Relaxed structures from a DFT study of BuNH2 adsorbed on bare Cu(111)

They can include metastable forms and reference structures, such as a clean host or a free molecule. Learned potentials proposed many of the starting structures, and made any amorphous part.

A slab (C4Cu64H11N), relaxed in r2SCAN+rVV10 with the first 32 atoms held:
80
Lattice="10.07 0 0 -5.035 8.7209 0 0 0 27" pbc="T T F"
Cu 0 1.454 5
Cu 2.518 1.454 5
Cu 5.035 1.454 5
Cu 7.553 1.454 5
Cu -1.259 3.634 5
Cu 1.259 3.634 5
Cu 3.776 3.634 5
Cu 6.294 3.634 5
Cu -2.518 5.814 5
Cu 0 5.814 5
Cu 2.518 5.814 5
Cu 5.035 5.814 5
Cu -3.776 7.994 5
Cu -1.259 7.994 5
Cu 1.259 7.994 5
Cu 3.776 7.994 5
Cu 1.259 0.727 7.056
Cu 3.776 0.727 7.056
Cu 6.294 0.727 7.056
Cu 8.811 0.727 7.056
Cu 0 2.907 7.056
Cu 2.518 2.907 7.056
Cu 5.035 2.907 7.056
Cu 7.553 2.907 7.056
Cu -1.259 5.087 7.056
Cu 1.259 5.087 7.056
Cu 3.776 5.087 7.056
Cu 6.294 5.087 7.056
Cu -2.518 7.267 7.056
Cu 0 7.267 7.056
Cu 2.518 7.267 7.056
Cu 5.035 7.267 7.056
Cu 2.479 0.025 9.088
Cu 5.015 0.011 9.125
Cu 7.496 0.012 9.129
Cu 10.034 0.023 9.091
Cu 1.221 2.2 9.095
Cu 3.736 2.199 9.086
Cu 6.258 2.201 9.091
Cu 8.777 2.2 9.092
Cu -0.037 4.378 9.089
Cu 2.479 4.381 9.092
Cu 4.998 4.38 9.096
Cu 7.516 4.381 9.1
Cu -1.297 6.563 9.089
Cu 1.22 6.583 9.13
Cu 3.741 6.563 9.091
Cu 6.258 6.564 9.094
Cu -0.045 1.48 11.132
Cu 2.471 1.48 11.128
Cu 4.98 1.505 11.101
Cu 7.514 1.503 11.109
Cu -1.306 3.658 11.136
Cu 1.209 3.655 11.123
Cu 3.73 3.656 11.127
Cu 6.247 3.663 11.135
Cu -2.569 5.839 11.133
Cu -0.069 5.819 11.098
Cu 2.488 5.824 11.103
Cu 4.998 5.838 11.123
Cu -3.823 8.023 11.133
Cu -1.333 8.017 11.102
Cu 3.755 8.022 11.108
Cu 1.216 8.018 11.3
H 2.622 6.004 13.259
N 1.096 8.105 13.391
H 5.361 0.031 13.544
H 0.091 6.289 13.621
H 1.932 8.575 13.734
H 3.695 3.777 13.853
H 1.212 4.121 13.973
C 0.868 6.853 14.153
C 2.134 6.03 14.253
C 1.881 4.599 14.702
C 3.168 3.795 14.814
H 2.854 6.523 14.919
H 2.968 2.76 15.098
H 0.485 7.079 15.155
H 3.845 4.229 15.554
H 1.348 4.598 15.66

A slab (C4Cu64H11N), relaxed in r2SCAN+rVV10 with the first 32 atoms held:
80
Lattice="10.07 0 0 -5.035 8.7209 0 0 0 27" pbc="T T F"
Cu 0 1.454 5
Cu 2.518 1.454 5
Cu 5.035 1.454 5
Cu 7.553 1.454 5
Cu -1.259 3.634 5
Cu 1.259 3.634 5
Cu 3.776 3.634 5
Cu 6.294 3.634 5
Cu -2.518 5.814 5
Cu 0 5.814 5
Cu 2.518 5.814 5
Cu 5.035 5.814 5
Cu -3.776 7.994 5
Cu -1.259 7.994 5
Cu 1.259 7.994 5
Cu 3.776 7.994 5
Cu 1.259 0.727 7.056
Cu 3.776 0.727 7.056
Cu 6.294 0.727 7.056
Cu 8.811 0.727 7.056
Cu 0 2.907 7.056
Cu 2.518 2.907 7.056
Cu 5.035 2.907 7.056
Cu 7.553 2.907 7.056
Cu -1.259 5.087 7.056
Cu 1.259 5.087 7.056
Cu 3.776 5.087 7.056
Cu 6.294 5.087 7.056
Cu -2.518 7.267 7.056
Cu 0 7.267 7.056
Cu 2.518 7.267 7.056
Cu 5.035 7.267 7.056
Cu 2.479 0.021 9.091
Cu 5 0.022 9.091
Cu 7.52 0.021 9.091
Cu 10.032 0.023 9.095
Cu 1.219 2.201 9.087
Cu 3.739 2.202 9.096
Cu 6.26 2.203 9.097
Cu 8.777 2.199 9.09
Cu -0.037 4.402 9.125
Cu 2.482 4.383 9.09
Cu 4.999 4.384 9.098
Cu 7.515 4.381 9.09
Cu -1.277 6.551 9.131
Cu 1.204 6.552 9.129
Cu 3.74 6.565 9.091
Cu 6.255 6.565 9.088
Cu -0.046 1.481 11.13
Cu 2.468 1.485 11.127
Cu 4.992 1.491 11.123
Cu 7.509 1.481 11.136
Cu -1.319 3.641 11.101
Cu 1.229 3.642 11.102
Cu 3.733 3.662 11.132
Cu 6.244 3.66 11.134
Cu -2.593 5.834 11.101
Cu 2.497 5.838 11.11
Cu 4.986 5.843 11.135
Cu -3.829 8.022 11.122
Cu -1.31 8.046 11.101
Cu 1.228 8.042 11.106
Cu 3.733 8.022 11.133
Cu -0.044 5.845 11.301
H -1.041 8.107 13.245
N -0.028 5.712 13.394
H 0.12 4.718 13.549
H -2.1 5.802 13.638
H 0.811 6.179 13.731
H 2.662 1.465 13.834
H -3.368 7.89 14.011
C -1.211 6.176 14.16
C -1.253 7.686 14.247
C -2.596 8.222 14.717
C 2.426 1.02 14.808
H -0.444 8.05 14.893
H 1.446 1.393 15.11
H -1.21 5.741 15.166
H 3.167 1.382 15.524
H -2.853 7.782 15.688

A slab (C4Cu64H11N), relaxed in r2SCAN+rVV10 with the first 32 atoms held:
80
Lattice="10.07 0 0 -5.035 8.7209 0 0 0 27" pbc="T T F"
Cu 0 1.454 5
Cu 2.518 1.454 5
Cu 5.035 1.454 5
Cu 7.553 1.454 5
Cu -1.259 3.634 5
Cu 1.259 3.634 5
Cu 3.776 3.634 5
Cu 6.294 3.634 5
Cu -2.518 5.814 5
Cu 0 5.814 5
Cu 2.518 5.814 5
Cu 5.035 5.814 5
Cu -3.776 7.994 5
Cu -1.259 7.994 5
Cu 1.259 7.994 5
Cu 3.776 7.994 5
Cu 1.259 0.727 7.056
Cu 3.776 0.727 7.056
Cu 6.294 0.727 7.056
Cu 8.811 0.727 7.056
Cu 0 2.907 7.056
Cu 2.518 2.907 7.056
Cu 5.035 2.907 7.056
Cu 7.553 2.907 7.056
Cu -1.259 5.087 7.056
Cu 1.259 5.087 7.056
Cu 3.776 5.087 7.056
Cu 6.294 5.087 7.056
Cu -2.518 7.267 7.056
Cu 0 7.267 7.056
Cu 2.518 7.267 7.056
Cu 5.035 7.267 7.056
Cu 2.482 0.022 9.094
Cu 4.997 0.022 9.093
Cu 7.517 0.021 9.101
Cu 10.032 0.02 9.105
Cu 1.223 2.202 9.094
Cu 3.74 2.201 9.095
Cu 6.257 2.201 9.095
Cu 8.773 2.203 9.096
Cu -0.038 4.382 9.098
Cu 2.481 4.382 9.101
Cu 4.998 4.379 9.094
Cu 7.516 4.382 9.097
Cu -1.296 6.563 9.095
Cu 1.222 6.563 9.098
Cu 3.738 6.564 9.105
Cu 6.258 6.565 9.097
Cu -0.046 1.49 11.119
Cu 2.471 1.482 11.123
Cu 4.988 1.48 11.128
Cu 7.504 1.486 11.127
Cu -1.307 3.662 11.133
Cu 1.207 3.659 11.127
Cu 3.731 3.656 11.125
Cu 6.25 3.658 11.128
Cu -2.561 5.841 11.127
Cu -0.052 5.841 11.128
Cu 2.463 5.84 11.128
Cu 4.999 5.831 11.113
Cu -3.812 8.025 11.127
Cu -1.303 8.022 11.128
Cu 1.203 8.025 11.124
Cu 3.722 8.025 11.139
H 3.993 7.933 13.206
H 2.494 5.989 13.416
H 4.972 5.681 13.639
H -3.597 7.567 13.606
H 3.442 3.677 13.762
H 0.967 0.378 13.97
C 4.504 7.698 14.183
N -4.184 8.124 14.225
C 2.955 5.696 14.379
C 4.386 6.205 14.416
H 1.828 3.838 14.458
C 2.859 4.188 14.54
H 3.94 8.255 14.938
H 2.36 6.199 15.149
H 4.858 5.952 15.371
H 3.253 3.866 15.507

A slab (C4Cu64H11N), relaxed in rev-vdW-DF2 with the first 32 atoms held:
80
Lattice="10.204 0 0 -5.102 8.8369 0 0 0 27.3591" pbc="T T F"
Cu 0 1.473 5.066
Cu 2.551 1.473 5.066
Cu 5.102 1.473 5.066
Cu 7.653 1.473 5.066
Cu -1.276 3.682 5.066
Cu 1.276 3.682 5.066
Cu 3.826 3.682 5.066
Cu 6.378 3.682 5.066
Cu -2.551 5.891 5.066
Cu 0 5.891 5.066
Cu 2.551 5.891 5.066
Cu 5.102 5.891 5.066
Cu -3.826 8.1 5.066
Cu -1.276 8.1 5.066
Cu 1.276 8.1 5.066
Cu 3.826 8.1 5.066
Cu 1.276 0.737 7.15
Cu 3.826 0.737 7.15
Cu 6.378 0.737 7.15
Cu 8.928 0.737 7.15
Cu 0 2.946 7.15
Cu 2.551 2.946 7.15
Cu 5.102 2.946 7.15
Cu 7.653 2.946 7.15
Cu -1.276 5.155 7.15
Cu 1.276 5.155 7.15
Cu 3.826 5.155 7.15
Cu 6.378 5.155 7.15
Cu -2.551 7.364 7.15
Cu 0 7.364 7.15
Cu 2.552 7.364 7.15
Cu 5.102 7.364 7.15
Cu 2.517 0.023 9.207
Cu 5.087 0.009 9.245
Cu 7.599 0.01 9.249
Cu 10.172 0.022 9.208
Cu 1.242 2.226 9.214
Cu 3.79 2.226 9.204
Cu 6.345 2.228 9.21
Cu 8.898 2.228 9.21
Cu -0.033 4.434 9.206
Cu 2.516 4.436 9.207
Cu 5.069 4.436 9.214
Cu 7.62 4.438 9.218
Cu -1.31 6.648 9.207
Cu 3.795 6.648 9.208
Cu 6.346 6.649 9.214
Cu 1.24 6.67 9.249
Cu 5.053 1.521 11.248
Cu -0.062 5.892 11.244
Cu 2.528 5.897 11.244
Cu -0.038 1.497 11.281
Cu 2.511 1.496 11.277
Cu 7.621 1.519 11.255
Cu -1.316 3.703 11.284
Cu 1.233 3.7 11.27
Cu 3.786 3.701 11.274
Cu 6.337 3.708 11.284
Cu -2.596 5.913 11.282
Cu 5.071 5.912 11.272
Cu -3.866 8.126 11.282
Cu -1.342 8.12 11.25
Cu 3.813 8.125 11.254
Cu 1.242 8.118 11.456
H 2.631 6.072 13.452
N 1.141 8.227 13.57
H 5.476 0.055 13.719
H 0.112 6.419 13.837
H 1.994 8.697 13.897
H 3.684 3.83 14.112
H 1.204 4.232 14.287
C 0.905 6.986 14.356
C 2.165 6.146 14.462
C 1.905 4.734 14.979
C 3.185 3.912 15.093
H 2.912 6.66 15.096
H 2.976 2.891 15.445
H 0.53 7.235 15.365
H 3.899 4.376 15.793
H 1.396 4.783 15.958

A slab (C4Cu64H11N), relaxed in vdW-DF2 with the first 32 atoms held:
80
Lattice="10.6168 0 0 -5.3084 9.1944 0 0 0 28.4661" pbc="T T F"
Cu 0 1.533 5.271
Cu 2.655 1.533 5.271
Cu 5.308 1.533 5.271
Cu 7.963 1.533 5.271
Cu -1.327 3.831 5.271
Cu 1.327 3.831 5.271
Cu 3.981 3.831 5.271
Cu 6.636 3.831 5.271
Cu -2.655 6.13 5.271
Cu 0 6.13 5.271
Cu 2.655 6.13 5.271
Cu 5.308 6.13 5.271
Cu -3.981 8.428 5.271
Cu -1.327 8.428 5.271
Cu 1.327 8.428 5.271
Cu 3.981 8.428 5.271
Cu 1.327 0.766 7.439
Cu 3.981 0.766 7.439
Cu 6.636 0.766 7.439
Cu 9.289 0.766 7.439
Cu 0 3.065 7.439
Cu 2.655 3.065 7.439
Cu 5.308 3.065 7.439
Cu 7.963 3.065 7.439
Cu -1.327 5.363 7.439
Cu 1.327 5.363 7.439
Cu 3.981 5.363 7.439
Cu 6.636 5.363 7.439
Cu -2.655 7.662 7.439
Cu 0 7.662 7.439
Cu 2.655 7.662 7.439
Cu 5.308 7.662 7.439
Cu 2.63 0.019 9.576
Cu 5.306 0.003 9.626
Cu 7.915 0.003 9.632
Cu 10.596 0.019 9.576
Cu 1.304 2.311 9.586
Cu 3.954 2.31 9.573
Cu 6.614 2.312 9.58
Cu 9.271 2.312 9.579
Cu -0.021 4.607 9.575
Cu 2.63 4.607 9.573
Cu 5.286 4.61 9.585
Cu 7.939 4.612 9.589
Cu -1.351 6.911 9.577
Cu 1.3 6.94 9.629
Cu 3.962 6.912 9.574
Cu 6.615 6.912 9.584
Cu -0.018 1.549 11.746
Cu 2.632 1.548 11.745
Cu 5.274 1.581 11.708
Cu 7.952 1.577 11.716
Cu -1.348 3.844 11.747
Cu 1.305 3.841 11.739
Cu 3.958 3.843 11.742
Cu 6.612 3.851 11.749
Cu -2.682 6.142 11.747
Cu -0.047 6.118 11.704
Cu 2.655 6.119 11.689
Cu 5.297 6.141 11.735
Cu -4.003 8.446 11.748
Cu -1.383 8.438 11.709
Cu 3.995 8.444 11.709
Cu 1.316 8.433 11.95
H 2.764 6.409 14.129
N 1.216 8.57 14.177
H 5.736 0.008 14.314
H 0.254 6.731 14.522
H 2.044 9.079 14.492
H 3.888 4.197 14.868
C 1.027 7.33 15.013
H 1.41 4.575 15.134
C 2.329 6.529 15.13
H 3.06 7.099 15.719
C 2.124 5.134 15.751
C 3.439 4.339 15.856
H 0.659 7.598 16.01
H 3.268 3.351 16.29
H 4.167 4.862 16.482
H 1.67 5.234 16.744
